Relaxed structures: amorphous Ge68Si27La5 oxide

A learned potential made each cell by melting and quenching, and DFT then relaxed it at 0 K.

A cell of the glass, with its volume free (Ge23La2O67Si9), relaxed in r2SCAN+rVV10:
101
Lattice="11.281 0 0 0 11.281 0 0 0 11.281" pbc="T T T"
La 8.631 0.531 0.145
Si 3.179 0.089 0.366
O 2.436 3.416 0.744
Si 6.593 3.534 0.702
Ge 8.965 5.552 0.697
O 7.284 5.035 0.837
O 2.634 9.899 0.778
Si 3.746 4.372 1.083
Ge 11.268 3.571 1.342
Ge 10.261 8.434 1.293
O 7.276 2.227 1.356
O 5.092 3.499 1.4
O 9.617 4.063 1.376
O 0.136 1.838 1.637
O 9.266 7.018 1.659
O 3.227 0.953 1.81
O 0.64 8.245 1.808
O 9.536 9.941 1.926
O 6.938 10.708 1.903
Ge 1.856 9.403 2.288
Ge 1.562 1.196 2.503
O 3.249 5.053 2.456
O 0.451 4.654 2.724
O 1.052 10.869 2.904
Ge 8.063 9.984 2.984
La 5.734 1.205 3.101
O 2.941 8.689 3.465
O 1.669 2.453 3.686
Ge 2.541 3.984 3.659
O 8.889 5.234 3.753
O 8.202 8.47 3.833
Ge 10.686 5.447 4.015
O 10.829 7.186 4.059
O 4.741 10.783 4.133
O 6.446 3.639 4.166
O 7.964 11.27 4.221
O 3.987 3.186 4.339
O 1.78 5.16 4.719
Ge 3.642 9.647 4.807
Ge 7.867 4.397 4.88
Ge 9.594 8.131 4.899
O 10.418 9.635 5.29
Ge 5.124 4.108 5.373
O 2.192 10.406 5.454
O 8.72 3.08 5.649
O 4.16 5.584 5.64
O 10.695 5.011 5.719
Si 7.784 11.237 5.857
O 6.516 0.978 5.981
O 0.284 2.415 6.101
O 6.698 5.183 6.053
Si 2.596 5.465 6.091
O 4.261 8.727 6.207
O 8.922 7.334 6.284
Ge 10.232 3.479 6.429
O 9.155 0.53 6.535
O 7.441 9.791 6.479
O 2.709 1.329 6.779
Ge 10.295 10.499 6.847
O 5.073 3.174 6.865
O 1.927 6.699 6.859
Si 2.058 11.114 6.89
O 2.464 4.148 7.03
Ge 1.666 2.631 7.162
O 0.507 11.201 7.324
Ge 5.978 1.816 7.427
O 6.477 7.604 7.487
Ge 8.123 8.426 7.49
Ge 6.435 5.913 7.737
Ge 3.983 9.053 7.929
O 9.6 9.435 8.026
O 10.113 3.754 8.132
O 2.857 10.381 8.062
O 7.438 2.392 8.185
O 4.817 5.593 8.346
O 5.087 0.83 8.516
Si 1.778 6.945 8.477
O 7.555 5.003 8.697
O 1.04 2.456 8.813
O 0.28 7.444 8.774
O 3.052 7.88 8.841
O 8.448 7.528 9.027
O 5.271 9.536 9.002
Si 7.554 3.517 9.333
O 2.078 5.584 9.319
Ge 10.448 2.685 9.511
Ge 3.72 4.975 9.524
O 3.477 3.231 9.553
Si 5.556 11.013 9.643
Ge 10.054 7.492 9.674
O 10.233 1.029 9.88
O 7.089 11.156 10.03
O 8.847 3.211 10.265
Ge 2.017 2.651 10.379
O 6.307 3.361 10.376
O 9.953 5.931 10.568
O 2.12 0.936 10.752
O 0.323 3.458 10.818
O 10.223 8.796 10.864
O 4.629 0.014 10.978
O 4.108 5.416 11.187

A cell of the glass, with its volume free (Ge23La2O67Si9), relaxed in r2SCAN+rVV10:
101
Lattice="11.7771 0 0 0 11.7771 0 0 0 11.7771" pbc="T T T"
O 10.16 4.495 0.023
O 0.518 9.408 0.045
Ge 8.845 10.02 0.253
Si 2.381 5.682 0.382
O 3.027 10.287 0.364
O 2.587 7.292 0.496
La 0.085 0.465 0.553
O 11.345 7.013 0.628
O 6.678 3.494 0.745
Ge 2.037 8.901 0.847
O 7.54 9.076 1.033
O 9.915 11.105 1.016
Ge 10.127 5.843 1.106
O 8.513 6.489 1.122
O 2.084 4.981 1.801
Si 8.124 7.84 1.95
Ge 6.461 3.698 2.437
O 9.538 8.476 2.461
O 1.825 8.979 2.577
O 10.666 5.323 2.664
O 1.312 11.748 2.892
O 5.529 2.31 2.987
O 1.231 2.746 3.013
O 5.604 5.141 3.07
Si 1.936 4.234 3.218
O 7.247 7.36 3.221
O 7.955 4.26 3.263
Ge 1.15 10.139 3.682
Ge 7.09 5.734 3.875
O 11.199 10.169 3.945
Ge 1.603 1.338 3.997
O 3.331 3.973 3.976
Si 11.363 5.857 4.017
Ge 10.283 8.692 4.02
O 11.527 7.469 4.073
O 1.041 5.176 4.167
Ge 4.358 2.597 4.265
O 3.288 1.216 4.421
O 10.404 5.414 5.229
O 9.01 8.639 5.182
O 2.013 10.068 5.175
O 0.546 1.065 5.331
O 7.289 5.855 5.591
O 5.191 2.872 5.736
O 9.829 1.65 6.074
O 7.091 1.021 6.218
Si 11.405 1.787 6.471
O 0.023 3.347 6.498
Si 8.636 9.259 6.646
O 9.265 10.78 6.642
O 0.26 8.79 6.714
Si 1.687 9.629 6.713
Si 6.169 2.226 6.845
Ge 10.955 4.844 6.795
Ge 8.664 0.624 6.867
Ge 7.775 5.034 7.064
O 2.835 8.616 7.22
O 7.15 9.228 7.168
O 7.147 3.426 7.291
O 0.417 5.961 7.358
O 9.42 4.824 7.598
O 1.566 10.914 7.687
O 9.454 8.304 7.752
O 11.616 1.122 7.916
O 5.235 1.609 8.016
Ge 11.126 8.536 8.179
O 7.124 6.119 8.277
O 8.487 0.986 8.574
Si 3.201 8.097 8.726
O 2.378 4.095 8.85
Ge 1.224 5.452 8.877
Ge 0.329 11.523 8.882
O 4.756 8.126 8.993
O 2.462 6.697 9.081
O 11.167 10.027 9.085
O 5.212 4.415 9.284
O 11.543 4.419 9.292
La 6.879 8.548 9.339
O 11.556 7.452 9.543
Ge 4.952 1.297 9.698
Ge 6.585 5.382 9.827
O 2.458 9.161 9.754
O 4.439 11.387 9.869
Ge 3.681 4.03 9.998
Ge 9.083 0.511 10.132
O 7.784 4.112 10.111
O 10.823 0.358 10.221
O 1.526 11.769 10.245
O 3.734 2.311 10.422
Ge 2.927 10.694 10.402
O 6.43 1.45 10.599
O 8.122 10.853 10.613
O 6.588 6.768 10.801
Ge 11.649 4.011 10.992
Ge 7.459 2.769 11.147
O 1.152 5.321 11.129
Ge 11.208 8.192 11.125
O 9.545 8.689 11.061
O 8.925 1.822 11.321
O 3.672 4.976 11.484
O 0.425 2.559 11.685

A cell of the glass, with its volume free (Ge23La2O67Si9), relaxed in r2SCAN+rVV10:
101
Lattice="11.905 0 0 0 11.905 0 0 0 11.905" pbc="T T T"
O 9.8 0.039 0.091
O 7.363 7.589 0.216
O 7.479 10.9 0.278
Ge 7.138 3.621 0.45
O 5.081 5.894 0.353
O 1.895 8.873 0.446
O 5.014 9.366 0.39
O 5.424 3.135 0.603
Si 9.054 10.58 0.593
Ge 3.674 0.58 0.931
O 8.381 2.543 1.043
Ge 6.366 6.613 1.248
O 9.687 7.071 1.209
Ge 6.093 10.522 1.209
O 2.621 11.178 1.245
Ge 10.965 5.884 1.328
O 5.301 0.162 1.363
O 0.514 6.845 1.505
O 7.146 5.007 1.836
Si 1.971 9.808 1.786
O 3.302 1.947 1.951
Ge 4.527 3.17 2.12
O 9.338 10.189 2.093
O 0.542 10.261 2.435
O 3.586 4.58 2.604
O 10.805 4.763 2.603
O 5.685 7.403 2.611
O 6.476 9.915 2.769
O 2.819 9.119 3.016
O 5.863 2.952 3.278
Ge 6.948 4.29 3.548
Si 6.632 8.449 3.491
O 8.081 7.823 3.582
O 1.215 5.337 3.83
O 1.415 0.843 3.887
La 9.945 9.165 3.941
Si 11.622 4.724 3.999
Si 2.736 4.759 3.988
Ge 0.478 11.25 3.961
O 8.492 3.962 4.23
O 11.747 3.175 4.421
O 10.784 11.283 4.456
O 6.119 5.412 4.566
Si 2.827 9.527 4.615
O 2.644 3.297 4.716
O 3.967 10.667 4.826
Ge 1.241 2.244 4.895
O 3.526 5.81 4.905
O 5.945 8.759 4.924
O 10.681 5.627 5.021
O 1.389 10.136 5.013
O 6.627 11.701 5.379
Ge 5.531 10.348 5.531
Ge 9.231 4.795 5.619
O 3.059 8.269 5.636
O 8.753 9.925 5.716
O 9.151 1.023 6.115
Si 3.678 6.874 6.103
Ge 8.215 11.462 6.202
Ge 6.326 5.678 6.281
O 9.95 3.545 6.541
O 8.063 5.784 6.524
O 1.019 1.863 6.583
O 5.231 6.993 6.611
Si 9.175 2.248 7.177
O 5.504 4.483 7.337
O 5.25 10.129 7.261
O 2.944 6.108 7.395
O 7.709 2.727 7.596
O 3.278 3.131 7.924
Ge 3.872 4.767 8.033
O 7.777 11.476 7.959
Ge 1.831 2.127 8.091
O 10.177 1.896 8.422
Ge 6.232 10.927 8.47
O 2.4 0.547 8.574
O 5.244 0.439 9.032
O 10.771 4.75 9.088
O 0.833 2.832 9.322
La 6.35 2.806 9.302
Ge 10.991 3.006 9.485
Ge 3.624 0.098 9.709
O 4.299 4.879 9.741
O 6.316 9.798 9.802
O 4.437 7.668 10.022
O 3.497 10.296 10.027
Ge 10.824 5.974 10.326
O 7.713 1.543 10.507
O 9.32 6.857 10.458
O 0.153 7.26 10.498
Ge 4.832 9.276 10.557
O 7.273 4.374 10.843
Ge 4.085 6.2 10.884
O 10.484 2.509 11.065
O 3.529 1.087 11.152
O 2.457 6.132 11.463
Ge 9.074 1.569 11.561
O 9.397 9.261 11.559
O 11.074 4.984 11.759
Si 8.966 7.73 11.789
Ge 1.254 7.322 11.888

A cell of the glass, with its volume free (Ge23La2O67Si9), relaxed in r2SCAN+rVV10:
101
Lattice="11.5453 0 0 0 11.5453 0 0 0 11.5453" pbc="T T T"
O 4.902 5.802 0.221
O 7.833 7.013 0.374
Si 5.607 1.55 0.533
Ge 0.319 1.792 0.602
O 1.507 3.101 0.623
O 5.111 3.082 0.812
Ge 1.655 10.449 0.873
Ge 4.435 9.217 0.968
O 0.773 9.02 1.151
O 3.684 7.725 1.444
O 0.94 0.407 1.452
O 10.474 2.388 1.511
O 2.486 5.463 1.496
Si 3.995 6.149 1.521
O 6.003 9.55 1.643
O 3.303 10.417 1.579
Si 1.871 4.004 1.918
O 5.795 0.872 1.977
Ge 8.445 7.227 2.002
O 9.78 6.176 2.292
O 9.302 8.775 2.341
La 0.19 7.287 2.448
O 2.936 3.246 2.84
O 0.492 4.364 2.759
Ge 6.053 10.891 2.775
O 4.684 5.732 2.906
O 7.04 7.318 3.05
Ge 10.914 2.995 3.1
O 10.42 11.086 3.122
O 7.303 4.604 3.434
O 7.638 10.991 3.443
Ge 9.095 10.028 3.554
Ge 6.199 5.953 3.767
O 1.729 10.804 3.794
O 0.459 1.838 3.861
O 4.822 10.539 3.962
Ge 0.209 0.101 4.083
O 9.566 3.115 4.149
Si 3.287 2.874 4.357
O 0.319 8.49 4.383
Ge 3.29 11.139 4.524
O 3.354 1.306 4.613
O 4.756 3.458 4.714
Ge 8.209 3.999 4.788
O 9.091 9.434 5.204
O 2.237 3.568 5.381
O 11.38 6.022 5.378
O 5.982 6.073 5.448
O 11.126 11.438 5.714
O 7.241 2.969 5.814
Ge 0.284 7.672 5.87
O 8.863 5.092 6.001
O 3.263 10.323 6.061
Ge 5.557 3.104 6.216
O 7.642 0.177 6.395
O 11.351 3.493 6.517
Ge 10.518 5.031 6.541
Ge 8.022 9.982 6.493
O 1.875 7.358 6.61
O 6.595 9.03 6.554
Si 1.378 3.151 6.681
O 5.189 1.507 6.887
O 1.511 1.563 6.973
Ge 0.21 0.411 7.239
O 10.798 8.14 7.23
O 5.011 4.333 7.382
La 5.849 7.16 7.403
Ge 6.627 0.83 7.669
Ge 2.775 10.365 7.706
O 2.021 3.969 7.943
O 1.048 10.584 7.949
O 10.476 1.155 8.143
O 8.842 9.879 8.069
O 10.572 5.536 8.214
Si 2.335 7.404 8.162
O 3.198 8.769 8.344
Ge 3.594 4.509 8.405
O 3.517 6.284 8.424
O 7.115 2.272 8.55
Ge 10.93 7.185 8.716
O 3.81 11.401 8.658
O 6.681 11.161 8.958
O 7.331 6.94 9.06
O 1.097 7.228 9.189
Si 8.128 10.493 9.405
Si 10.051 1.315 9.701
O 9.175 2.649 10.042
O 3.987 3.886 9.965
O 9.128 0.042 10.073
Si 7.55 2.673 10.059
O 9.996 7.594 10.109
Ge 8.216 7.651 10.339
O 6.889 4.143 10.378
Ge 3.782 11.018 10.363
O 11.438 1.395 10.527
O 7.844 9.364 10.508
O 2.074 10.816 10.729
O 4.575 9.486 10.782
Ge 5.291 4.256 11.086
O 4.486 0.83 11.171
O 6.981 1.658 11.205

A cell of the glass, with its volume free (Ge23O66Si10), relaxed in r2SCAN+rVV10:
99
Lattice="11.6129 0 0 0 11.6129 0 0 0 11.6129" pbc="T T T"
Ge 3.002 9.484 0.118
O 4.052 2.712 0.261
O 10.734 2.087 0.433
O 10.816 9.065 0.36
Ge 2.634 3.731 0.489
O 7.677 5.854 0.573
Ge 9.423 8.085 0.617
Si 11.589 10.44 0.639
Si 6.099 5.55 0.824
O 7.83 8.894 0.813
O 1.586 10.255 0.78
Ge 9.763 3.447 0.899
O 3.186 5.3 0.991
O 4.389 9.57 1.207
Ge 2.339 6.799 1.307
O 5.519 6.922 1.43
O 0.648 6.565 1.485
O 5.805 1.426 1.739
O 1.596 3.07 1.698
O 8.414 2.762 1.753
O 6 4.345 1.901
O 10.57 4.614 1.854
O 10.993 11.005 2.046
O 9.738 7.155 2.056
Ge 6.787 2.829 2.298
Ge 4.75 8.222 2.29
Si 10.963 6.115 2.362
O 3.147 7.568 2.69
O 1.631 0.677 3.174
Ge 2.031 2.375 3.252
Ge 5.04 1.353 3.366
Ge 11.58 0.204 3.456
O 3.734 2.511 3.528
O 5.833 8.963 3.464
O 10.566 1.615 3.72
O 4.426 11.404 3.842
O 11.322 6.103 3.902
O 6.425 2.337 3.991
O 1.152 3.193 4.517
Ge 5.145 10.044 4.69
O 9.922 4.153 4.822
Ge 11.059 2.863 4.873
O 11.598 10.854 4.897
O 4.142 8.833 5.413
Ge 10.504 5.756 5.474
O 10.473 7.536 5.774
O 6.063 10.954 5.869
O 1.888 9.641 6.298
O 2.374 7.062 6.386
Si 0.57 10.552 6.374
O 10.961 2.242 6.51
O 0.299 5.257 6.481
Si 3.019 8.541 6.544
O 8.957 5.679 6.625
O 1.053 0.212 7.249
Si 10.689 8.18 7.232
O 11.019 9.762 7.159
Si 1.248 6.294 7.287
O 8.006 10.319 7.441
Si 6.63 11.165 7.368
O 6.313 4.344 7.648
Ge 8.053 4.682 7.642
Ge 0.527 1.797 7.69
O 6.935 1.09 7.788
O 2.014 2.732 7.812
O 6.697 8.116 7.873
O 0.3 7.417 7.991
O 3.731 8.707 8.001
O 9.335 8.044 8.084
O 8.772 3.189 8.22
Si 8.048 8.939 8.295
O 2.039 5.52 8.472
O 5.526 10.608 8.47
O 4.699 6.356 8.663
Ge 5.164 8.025 8.724
Ge 7.818 1.965 9.024
Ge 2.416 3.94 8.984
O 4.235 3.741 9.208
Ge 5.7 5.059 9.184
O 11.433 1.996 9.262
O 7.644 5.612 9.267
O 4.404 1.019 9.676
O 8.101 9.393 9.845
Si 4.862 11.105 9.89
O 8.865 0.986 10.021
O 6.625 2.733 10.142
O 3.516 10.296 10.277
Ge 4.897 2.504 10.382
O 5.575 8.317 10.434
Ge 10.545 1.227 10.532
O 1.755 3.73 10.586
Ge 8.629 5.645 10.75
O 9.626 7.049 10.8
O 9.383 4.086 10.897
O 11.295 11.341 10.934
O 5.532 5.062 10.975
Ge 6.858 9.399 11.049
O 6.059 10.973 11.006
O 2.604 7.795 11.486

A cell of the glass, with its volume free (Ge23La2O67Si9), relaxed in r2SCAN+rVV10:
101
Lattice="11.5025 0 0 0 11.5025 0 0 0 11.5025" pbc="T T T"
O 7.836 3.93 0.29
O 10.724 0.008 0.411
Ge 5.319 9.22 0.496
Ge 2.436 4.719 0.616
La 1.857 8.04 0.742
Ge 9.712 7.323 0.752
Si 10.772 9.927 0.868
O 9.384 9.056 1.111
O 5.3 2.59 1.174
O 3.559 6.056 1.152
O 8.404 6.351 1.376
O 4.575 10.502 1.429
O 11.22 6.968 1.54
O 5.829 7.871 1.458
Si 7.76 4.892 1.585
O 1.047 4.518 1.665
O 6.164 5.091 1.865
Ge 5.068 6.413 2.038
O 0.369 9.612 1.984
O 3.24 3.814 2.598
Ge 4.613 2.737 2.833
O 8.429 4.106 2.848
O 2.496 8.216 3.025
Ge 4.955 11.008 3.067
O 6.697 11.067 3.201
O 4.24 1.087 3.323
Ge 1.679 4.365 3.346
O 4.848 6.786 3.718
La 0.203 7.783 3.764
O 1.393 5.834 4.145
O 7.64 8.742 4.12
O 9.101 10.927 4.138
O 5.314 3.631 4.18
O 8.951 6.195 4.25
Ge 3.817 8.157 4.154
O 4.471 9.8 4.237
Si 7.601 10.365 4.346
O 1.286 3.002 4.377
Si 8.781 4.569 4.371
O 10.796 1.223 4.785
O 10.174 3.961 4.918
O 0.053 10.057 4.858
Si 10.395 11.211 5.071
Ge 8.379 7.571 5.163
Ge 11.36 2.751 5.347
O 7.575 4.223 5.388
O 6.456 1.794 5.458
Si 6.189 3.382 5.539
O 9.962 8.069 5.707
O 3.549 7.662 5.786
O 7.05 10.63 5.86
O 0.996 8.1 6.193
O 7.279 7.146 6.411
Ge 11.059 9.225 6.525
O 10.116 10.788 6.637
Ge 6.643 0.598 6.725
Si 2.446 7.924 6.918
O 5.487 3.847 6.972
O 0.1 2.66 7.077
O 4.994 0.525 7.325
O 8.112 1.367 7.419
O 2.738 9.322 7.698
O 2.584 6.657 7.964
Si 7.591 6.934 7.986
O 2.545 1.459 8.102
O 8.951 6.077 8.176
O 11.009 8.798 8.242
Ge 1.209 2.524 8.435
Ge 5.968 4.445 8.575
O 6.306 6.153 8.576
O 5.178 8.845 8.623
Ge 4.03 0.793 8.748
O 2.029 4.043 8.654
O 11.482 6.082 8.729
O 7.858 8.347 8.735
O 7.055 11.074 8.782
Ge 8.475 0.62 8.947
O 7.432 3.571 8.911
Ge 1.631 5.684 9.05
Ge 3.573 9.235 9.309
Ge 6.651 9.444 9.311
O 9.896 11.199 9.284
Si 10.022 5.899 9.381
Ge 0.519 9.411 9.472
O 0.971 11.088 9.612
O 0.188 2.129 9.845
O 3.748 10.925 9.777
O 4.996 1.749 9.882
O 1.96 8.486 9.869
O 9.943 4.376 9.968
O 5.033 4.403 10.084
Ge 11.119 0.523 10.267
O 8.771 1.726 10.314
Ge 8.502 3.457 10.272
O 9.68 6.957 10.543
O 1.832 5.83 10.811
O 4.002 8.601 11.033
O 6.702 9.67 11.048
Ge 4.642 2.971 11.068
O 11.34 9.067 11.058
O 2.927 3.229 11.357
